Relaxed structures: Pb(001) on SnO2-ended BaSnO3(001) (cubic perovskite structure)

The metal film is strained to fit the substrate, and the learned potential PET-MAD placed it. DFT then relaxed the substrate's upper half and the film's two nearest planes, with the rest of the film rigid.

The interface (16 Ba, 48 O, 44 Pb and 16 Sn atoms), relaxed in r2SCAN+rVV10:
124
Lattice="-8.2366 0 0 -4.1183 -16.4732 0 0 0 27.742" pbc="T T F"
O -10.296 -14.414 5.5
O -6.177 -14.414 5.5
O -10.296 -10.295 5.5
O -6.177 -10.295 5.5
O -6.177 -6.177 5.5
O -2.059 -6.177 5.5
O -6.177 -2.059 5.5
O -2.059 -2.059 5.5
Ba -8.236 -12.355 5.596
Ba -4.118 -12.355 5.596
Ba -8.236 -8.237 5.596
Ba -4.118 -8.237 5.596
Ba -8.236 -4.119 5.596
Ba -4.118 -4.119 5.596
Ba -4.118 0 5.596
Ba 0 0 5.596
Sn -10.296 -14.414 7.537
O -8.237 -14.414 7.537
Sn -6.178 -14.414 7.537
O -4.118 -14.414 7.537
O -10.296 -12.355 7.537
O -6.178 -12.355 7.537
Sn -10.296 -10.296 7.537
O -8.237 -10.296 7.537
Sn -6.178 -10.296 7.537
O -4.118 -10.296 7.537
O -6.177 -8.237 7.537
O -2.059 -8.237 7.537
O -8.237 -6.178 7.537
Sn -6.177 -6.178 7.537
O -4.118 -6.178 7.537
Sn -2.059 -6.178 7.537
O -6.178 -4.118 7.537
O -2.059 -4.118 7.537
O -8.237 -2.059 7.537
Sn -6.178 -2.059 7.537
O -4.118 -2.059 7.537
Sn -2.059 -2.059 7.537
O -6.178 0 7.537
O -2.059 0 7.537
Ba -4.121 -16.466 9.573
O -10.291 -14.534 9.639
O -6.17 -14.523 9.64
Ba -8.242 -12.326 9.579
Ba -4.117 -12.309 9.606
O -10.382 -10.238 9.613
O -6.11 -10.211 9.606
Ba -8.237 -8.237 9.615
Ba -4.118 -8.237 9.588
O -2.127 -6.261 9.606
O -6.091 -6.235 9.613
Ba -4.12 -4.164 9.606
Ba -8.231 -4.147 9.578
O -2.066 -1.951 9.64
O -6.183 -1.938 9.64
Ba -4.116 -0.007 9.572
O -10.297 -12.363 11.385
O -6.183 -12.328 11.358
O -8.25 -10.261 11.416
O -8.223 -6.213 11.415
O -6.177 -4.11 11.384
O -2.055 -4.144 11.361
O -8.228 -14.682 11.744
Sn -10.272 -14.333 11.7
Sn -6.188 -14.305 11.697
Sn -10.252 -10.346 11.69
Sn -6.239 -10.321 11.674
Sn -1.998 -6.152 11.674
Sn -6.221 -6.127 11.69
Sn -2.05 -2.167 11.696
Sn -6.202 -2.141 11.701
O -8.247 -1.794 11.748
O -4.103 -14.609 11.773
O -2.207 -8.257 11.833
O -6.03 -8.216 11.833
O -4.133 -1.865 11.775
O -4.148 -10.199 11.851
O -4.088 -6.273 11.852
O -2.059 -0.003 12.032
O -6.179 0 12.073
Pb -4.119 -8.236 13.247
Pb -4.161 -16.383 13.374
Pb -4.078 -0.087 13.374
Pb -6.051 -13.06 14.595
Pb -7.287 -9.938 14.608
Pb -9.188 -6.526 14.61
Pb -2.211 -3.416 14.599
Pb -10.61 -10.957 14.699
Pb -5.858 -5.498 14.691
Pb -9.709 -13.998 14.86
Pb -6.759 -2.456 14.866
Pb -4.787 -10.461 16.848
Pb -3.453 -5.98 16.843
Pb -10.3 -16.451 16.925
Pb -7.135 -15.029 16.942
Pb -3.952 -13.635 16.926
Pb -9.86 -8.778 16.919
Pb -6.632 -7.673 16.911
Pb -4.291 -2.802 16.937
Pb -1.109 -1.435 16.942
Pb -8.294 -11.884 16.965
Pb -8.182 -4.567 16.955
Pb -4.496 -15.71 19.564
Pb -9.363 -14.213 19.564
Pb -5.994 -12.715 19.564
Pb -10.861 -11.217 19.564
Pb -7.491 -9.72 19.564
Pb -4.122 -8.222 19.564
Pb -8.989 -6.725 19.564
Pb -5.619 -5.227 19.564
Pb -2.25 -3.73 19.564
Pb -7.117 -2.232 19.564
Pb -3.747 -0.735 19.564
Pb -10.299 -16.459 22.041
Pb -6.93 -14.961 22.041
Pb -3.56 -13.464 22.041
Pb -8.427 -11.966 22.041
Pb -5.058 -10.469 22.041
Pb -9.925 -8.971 22.041
Pb -6.555 -7.474 22.041
Pb -3.186 -5.976 22.041
Pb -8.053 -4.478 22.041
Pb -4.683 -2.981 22.041
Pb -1.314 -1.483 22.041

The strained film alone (44 Pb atoms), relaxed in r2SCAN+rVV10:
44
Lattice="-8.2366 0 0 -4.1183 -16.4732 0 0 0 27.742" pbc="T T F"
Pb -4.373 -15.634 14.613
Pb -9.339 -14.203 14.633
Pb -5.987 -12.722 14.622
Pb -10.843 -11.249 14.63
Pb -7.564 -9.788 14.64
Pb -4.125 -8.223 14.606
Pb -8.913 -6.649 14.634
Pb -5.64 -5.206 14.629
Pb -2.272 -3.723 14.629
Pb -7.133 -2.245 14.627
Pb -3.878 -0.8 14.591
Pb -10.286 -16.466 16.92
Pb -6.94 -14.992 16.869
Pb -3.551 -13.441 16.912
Pb -8.435 -11.98 16.931
Pb -5.035 -10.446 16.902
Pb -9.919 -8.951 16.872
Pb -6.559 -7.491 16.883
Pb -3.205 -6.003 16.895
Pb -8.046 -4.455 16.929
Pb -4.699 -3.019 16.929
Pb -1.293 -1.437 16.851
Pb -4.496 -15.71 19.564
Pb -9.363 -14.213 19.564
Pb -5.994 -12.715 19.564
Pb -10.861 -11.217 19.564
Pb -7.491 -9.72 19.564
Pb -4.122 -8.222 19.564
Pb -8.989 -6.725 19.564
Pb -5.619 -5.227 19.564
Pb -2.25 -3.73 19.564
Pb -7.117 -2.232 19.564
Pb -3.747 -0.735 19.564
Pb -10.299 -16.459 22.041
Pb -6.93 -14.961 22.041
Pb -3.56 -13.464 22.041
Pb -8.427 -11.966 22.041
Pb -5.058 -10.469 22.041
Pb -9.925 -8.971 22.041
Pb -6.555 -7.474 22.041
Pb -3.186 -5.976 22.041
Pb -8.053 -4.478 22.041
Pb -4.683 -2.981 22.041
Pb -1.314 -1.483 22.041

The substrate's slab alone (16 Ba, 48 O and 16 Sn atoms), relaxed in r2SCAN+rVV10:
80
Lattice="-8.2366 0 0 -4.1183 -16.4732 0 0 0 27.742" pbc="T T F"
O -10.296 -14.414 5.5
O -6.177 -14.414 5.5
O -10.296 -10.295 5.5
O -6.177 -10.295 5.5
O -6.177 -6.177 5.5
O -2.059 -6.177 5.5
O -6.177 -2.059 5.5
O -2.059 -2.059 5.5
Ba -8.236 -12.355 5.596
Ba -4.118 -12.355 5.596
Ba -8.236 -8.237 5.596
Ba -4.118 -8.237 5.596
Ba -8.236 -4.119 5.596
Ba -4.118 -4.119 5.596
Ba -4.118 0 5.596
Ba 0 0 5.596
Sn -10.296 -14.414 7.537
O -8.237 -14.414 7.537
Sn -6.178 -14.414 7.537
O -4.118 -14.414 7.537
O -10.296 -12.355 7.537
O -6.178 -12.355 7.537
Sn -10.296 -10.296 7.537
O -8.237 -10.296 7.537
Sn -6.178 -10.296 7.537
O -4.118 -10.296 7.537
O -6.177 -8.237 7.537
O -2.059 -8.237 7.537
O -8.237 -6.178 7.537
Sn -6.177 -6.178 7.537
O -4.118 -6.178 7.537
Sn -2.059 -6.178 7.537
O -6.178 -4.118 7.537
O -2.059 -4.118 7.537
O -8.237 -2.059 7.537
Sn -6.178 -2.059 7.537
O -4.118 -2.059 7.537
Sn -2.059 -2.059 7.537
O -6.178 0 7.537
O -2.059 0 7.537
O -10.296 -14.415 9.612
O -6.178 -14.415 9.612
O -10.296 -10.296 9.612
O -6.178 -10.296 9.612
O -6.178 -6.178 9.612
O -2.06 -6.178 9.612
O -6.178 -2.06 9.612
O -2.059 -2.06 9.612
Ba -8.237 -12.355 9.662
Ba -4.119 -12.355 9.662
Ba -8.237 -8.237 9.662
Ba -4.119 -8.237 9.662
Ba -8.237 -4.119 9.662
Ba -4.119 -4.119 9.662
Ba -4.119 0 9.662
Ba 0 0 9.662
Sn -10.296 -14.415 11.629
Sn -6.178 -14.415 11.629
Sn -10.296 -10.297 11.629
Sn -6.178 -10.297 11.629
Sn -6.178 -6.179 11.629
Sn -2.06 -6.179 11.629
Sn -6.178 -2.06 11.629
Sn -2.06 -2.06 11.629
O -8.237 -14.416 11.653
O -4.119 -14.416 11.653
O -10.296 -12.356 11.653
O -6.178 -12.356 11.653
O -8.237 -10.297 11.653
O -4.119 -10.297 11.653
O -6.178 -8.238 11.653
O -2.06 -8.238 11.653
O -8.237 -6.179 11.653
O -4.119 -6.179 11.653
O -6.178 -4.119 11.653
O -2.06 -4.119 11.653
O -8.237 -2.061 11.653
O -4.119 -2.061 11.653
O -6.178 -0.001 11.653
O -2.06 -0.001 11.653

The strained film alone (44 Pb atoms), relaxed in r2SCAN+rVV10:
44
Lattice="-8.2366 0 0 -4.1183 -16.4732 0 0 0 27.742" pbc="T T F"
Pb -12.149 -15.661 13.889
Pb -8.78 -14.163 13.889
Pb -5.41 -12.666 13.889
Pb -10.277 -11.168 13.889
Pb -6.908 -9.671 13.889
Pb -3.538 -8.173 13.889
Pb -8.405 -6.675 13.889
Pb -5.036 -5.178 13.889
Pb -1.666 -3.68 13.889
Pb -6.533 -2.183 13.889
Pb -3.164 -0.685 13.889
Pb -9.716 -16.41 16.168
Pb -6.346 -14.912 16.168
Pb -11.213 -13.415 16.168
Pb -7.844 -11.917 16.168
Pb -4.474 -10.42 16.168
Pb -9.341 -8.922 16.168
Pb -5.972 -7.425 16.168
Pb -2.602 -5.927 16.168
Pb -7.469 -4.429 16.168
Pb -4.1 -2.932 16.168
Pb -0.73 -1.434 16.168
Pb -12.147 -15.659 18.831
Pb -8.778 -14.161 18.831
Pb -5.408 -12.664 18.831
Pb -10.276 -11.166 18.831
Pb -6.906 -9.668 18.831
Pb -3.536 -8.171 18.831
Pb -8.404 -6.673 18.831
Pb -5.034 -5.176 18.831
Pb -1.665 -3.678 18.831
Pb -6.532 -2.181 18.831
Pb -3.162 -0.683 18.831
Pb -9.714 -16.407 21.308
Pb -6.344 -14.91 21.308
Pb -11.211 -13.412 21.308
Pb -7.842 -11.915 21.308
Pb -4.472 -10.417 21.308
Pb -9.339 -8.92 21.308
Pb -5.97 -7.422 21.308
Pb -2.601 -5.924 21.308
Pb -7.468 -4.427 21.308
Pb -4.098 -2.929 21.308
Pb -0.729 -1.432 21.308
